Relaxed structures: P63/mmc WSe2(0001) on P-3m1 SrMg2Sb2(0001)

9 cells of WSe2(0001) on 4 of SrMg2Sb2(0001), with [2-1-10] along [11-20]; the film is strained by −4.8% and −4.8% in the plane and +3.4% along its normal. The learned potential PET-MAD placed the film on the substrate, for up to three pairs of terminations. DFT then relaxed up to 6 Å on each side of the interface, with the rest of the substrate held and the rest of the film rigid, and the same atoms of each slab alone.

The interface (24 Mg, 24 Sb, 72 Se, 12 Sr and 36 W atoms), relaxed in r2SCAN+rVV10:
168
Lattice="9.4272 0 0 -4.7136 8.1642 0 0 0 61.44" pbc="T T F"
Mg 2.353 1.365 6.831
Mg 7.067 1.365 6.831
Mg -0.004 5.447 6.831
Mg 4.71 5.447 6.831
Sb -0.002 2.724 7.386
Sb 4.712 2.724 7.386
Sb -2.359 6.806 7.386
Sb 2.355 6.806 7.386
Sr 0.002 0.002 9.493
Sr 4.716 0.002 9.493
Sr -2.354 4.084 9.493
Sr 2.359 4.084 9.493
Sb 2.357 1.361 11.483
Sb 7.07 1.361 11.483
Sb 0 5.443 11.483
Sb 4.714 5.443 11.483
Mg 0 2.721 12.38
Mg 4.714 2.721 12.38
Mg -2.357 6.803 12.38
Mg 2.357 6.803 12.38
Mg 2.357 1.361 14.384
Mg 7.07 1.361 14.384
Mg 0 5.443 14.384
Mg 4.714 5.443 14.384
Sb 0 2.721 15.28
Sb 4.714 2.721 15.28
Sb -2.357 6.803 15.28
Sb 2.357 6.803 15.28
Sr 0 0 17.294
Sr 4.714 0 17.294
Sr -2.357 4.082 17.294
Sr 2.357 4.082 17.294
Sb 2.357 1.361 19.308
Sb 7.07 1.361 19.308
Sb 0 5.443 19.308
Sb 4.714 5.443 19.308
Mg 0 2.721 20.204
Mg 4.714 2.721 20.204
Mg -2.357 6.803 20.204
Mg 2.357 6.803 20.204
Mg 2.357 1.361 22.208
Mg 7.07 1.361 22.208
Mg 0 5.443 22.208
Mg 4.714 5.443 22.208
Sb 0 2.721 23.104
Sb 4.714 2.721 23.104
Sb -2.357 6.803 23.104
Sb 2.357 6.803 23.104
Sr -2.358 4.092 25.099
Sr 2.356 4.081 25.12
Sr -4.706 8.16 25.1
Sr -0.01 8.16 25.099
Sb 7.067 1.363 27.09
Sb 2.354 1.359 27.202
Sb -0.005 5.445 27.2
Sb 4.713 5.445 27.198
Mg -0.038 2.702 27.867
Mg 4.747 2.702 27.87
Mg -2.359 6.803 27.869
Mg 2.354 6.846 27.862
Se -0.789 2.323 30.774
Se 2.33 2.332 30.818
Se 5.451 2.322 30.774
Se -2.382 5.031 30.785
Se 0.778 5.021 30.821
Se 3.882 5.022 30.82
Se 2.33 7.726 30.775
Se -3.956 7.753 30.786
Se -0.81 7.752 30.786
W 0.766 1.403 32.522
W 3.895 1.403 32.521
W 7.045 1.402 32.48
W -0.807 4.13 32.523
W 5.469 4.13 32.521
W -2.383 6.846 32.517
W 0.757 6.839 32.524
W 3.905 6.84 32.524
W 2.331 4.124 32.572
Se -0.823 2.304 34.229
Se 5.484 2.304 34.227
Se -2.384 5.033 34.245
Se -3.953 7.753 34.246
Se -0.813 7.753 34.245
Se 2.331 7.766 34.23
Se 2.331 2.296 34.271
Se 0.747 5.038 34.272
Se 3.915 5.038 34.271
Se 0.755 1.405 37.528
Se 3.898 1.405 37.528
Se 7.04 1.405 37.528
Se -0.816 4.126 37.528
Se 2.327 4.126 37.528
Se 5.469 4.126 37.528
Se -2.387 6.847 37.528
Se 0.755 6.847 37.528
Se 3.898 6.847 37.528
W -0.816 2.312 39.255
W 2.326 2.312 39.255
W 5.469 2.312 39.255
W -2.387 5.034 39.255
W 0.755 5.034 39.255
W 3.898 5.034 39.255
W -3.958 7.755 39.255
W -0.816 7.755 39.255
W 2.326 7.755 39.255
Se 0.756 1.405 40.982
Se 3.898 1.405 40.982
Se 7.041 1.405 40.982
Se -0.815 4.127 40.982
Se 2.327 4.127 40.982
Se 5.47 4.127 40.982
Se -2.386 6.848 40.982
Se 0.756 6.848 40.982
Se 3.898 6.848 40.982
Se -0.825 2.313 44.289
Se 2.318 2.313 44.289
Se 5.46 2.313 44.289
Se -2.396 5.035 44.289
Se 0.746 5.035 44.289
Se 3.889 5.035 44.289
Se -3.967 7.756 44.289
Se -0.825 7.756 44.289
Se 2.318 7.756 44.289
W 0.746 1.406 46.017
W 3.889 1.406 46.017
W 7.031 1.406 46.017
W -0.825 4.128 46.017
W 2.318 4.128 46.017
W 5.46 4.128 46.017
W -2.396 6.849 46.017
W 0.746 6.849 46.017
W 3.889 6.849 46.017
Se -0.824 2.313 47.743
Se 2.318 2.313 47.743
Se 5.461 2.313 47.743
Se -2.395 5.034 47.743
Se 0.747 5.034 47.743
Se 3.89 5.034 47.743
Se -3.966 7.756 47.743
Se -0.824 7.756 47.743
Se 2.319 7.756 47.743
Se 0.756 1.398 51.107
Se 3.898 1.398 51.107
Se 7.041 1.398 51.107
Se -0.815 4.119 51.107
Se 2.327 4.119 51.107
Se 5.47 4.119 51.107
Se -2.386 6.841 51.107
Se 0.756 6.841 51.107
Se 3.899 6.841 51.107
W -0.815 2.307 52.833
W 2.328 2.307 52.833
W 5.47 2.307 52.833
W -2.386 5.028 52.833
W 0.756 5.028 52.833
W 3.899 5.028 52.833
W -3.957 7.749 52.833
W -0.815 7.749 52.833
W 2.328 7.749 52.833
Se 0.76 1.399 54.564
Se 3.902 1.399 54.564
Se 7.045 1.399 54.564
Se -0.811 4.12 54.564
Se 2.331 4.12 54.564
Se 5.474 4.12 54.564
Se -2.382 6.842 54.564
Se 0.76 6.842 54.564
Se 3.903 6.842 54.564

The strained slab of P63/mmc WSe2(0001) alone (72 Se and 36 W atoms), relaxed in r2SCAN+rVV10:
108
Lattice="9.4272 0 0 -4.7136 8.1642 0 0 0 38.4" pbc="T T F"
Se -0.817 2.321 7.298
Se 2.325 2.321 7.298
Se 5.467 2.321 7.298
Se -2.389 5.043 7.298
Se 0.754 5.042 7.298
Se 3.896 5.043 7.298
Se -3.96 7.764 7.298
Se -0.818 7.764 7.298
Se 2.325 7.764 7.298
W 0.754 1.414 9.022
W 3.897 1.414 9.022
W 7.039 1.414 9.021
W -0.817 4.135 9.021
W 2.326 4.135 9.022
W 5.468 4.135 9.022
W -2.388 6.857 9.022
W 0.754 6.857 9.021
W 3.897 6.857 9.022
Se -0.817 2.321 10.748
Se 2.325 2.321 10.748
Se 5.468 2.321 10.748
Se -2.388 5.043 10.748
Se 0.754 5.043 10.748
Se 3.896 5.043 10.748
Se -3.96 7.764 10.748
Se -0.817 7.764 10.748
Se 2.325 7.764 10.748
Se 0.748 1.412 14.096
Se 3.89 1.412 14.096
Se 7.033 1.412 14.096
Se -0.823 4.134 14.096
Se 2.319 4.134 14.096
Se 5.462 4.134 14.096
Se -2.394 6.855 14.096
Se 0.748 6.855 14.096
Se 3.89 6.855 14.096
W -0.823 2.32 15.823
W 2.319 2.32 15.823
W 5.462 2.32 15.823
W -2.394 5.041 15.823
W 0.748 5.041 15.823
W 3.89 5.041 15.823
W -3.966 7.763 15.823
W -0.823 7.763 15.823
W 2.319 7.763 15.823
Se 0.749 1.413 17.55
Se 3.891 1.413 17.55
Se 7.034 1.413 17.55
Se -0.822 4.135 17.55
Se 2.32 4.135 17.55
Se 5.462 4.135 17.55
Se -2.394 6.856 17.55
Se 0.749 6.856 17.55
Se 3.891 6.856 17.55
Se -0.832 2.321 20.857
Se 2.31 2.321 20.857
Se 5.453 2.321 20.857
Se -2.403 5.042 20.857
Se 0.739 5.042 20.857
Se 3.882 5.042 20.857
Se -3.974 7.764 20.857
Se -0.832 7.764 20.857
Se 2.31 7.764 20.857
W 0.739 1.414 22.584
W 3.881 1.414 22.584
W 7.024 1.414 22.584
W -0.832 4.136 22.584
W 2.31 4.136 22.584
W 5.453 4.136 22.584
W -2.403 6.857 22.584
W 0.739 6.857 22.584
W 3.882 6.857 22.584
Se -0.831 2.321 24.311
Se 2.311 2.321 24.311
Se 5.454 2.321 24.311
Se -2.402 5.042 24.311
Se 0.74 5.042 24.311
Se 3.882 5.042 24.311
Se -3.974 7.764 24.311
Se -0.831 7.764 24.311
Se 2.311 7.764 24.311
Se 0.749 1.406 27.675
Se 3.891 1.406 27.675
Se 7.034 1.406 27.675
Se -0.822 4.127 27.675
Se 2.32 4.127 27.675
Se 5.462 4.127 27.675
Se -2.394 6.848 27.675
Se 0.749 6.848 27.675
Se 3.891 6.848 27.675
W -0.822 2.314 29.401
W 2.32 2.314 29.401
W 5.463 2.314 29.401
W -2.393 5.036 29.401
W 0.749 5.036 29.401
W 3.892 5.036 29.401
W -3.965 7.757 29.401
W -0.822 7.757 29.401
W 2.32 7.757 29.401
Se 0.753 1.407 31.132
Se 3.895 1.407 31.132
Se 7.038 1.407 31.132
Se -0.818 4.128 31.132
Se 2.324 4.128 31.132
Se 5.466 4.128 31.132
Se -2.389 6.85 31.132
Se 0.753 6.85 31.132
Se 3.895 6.85 31.132
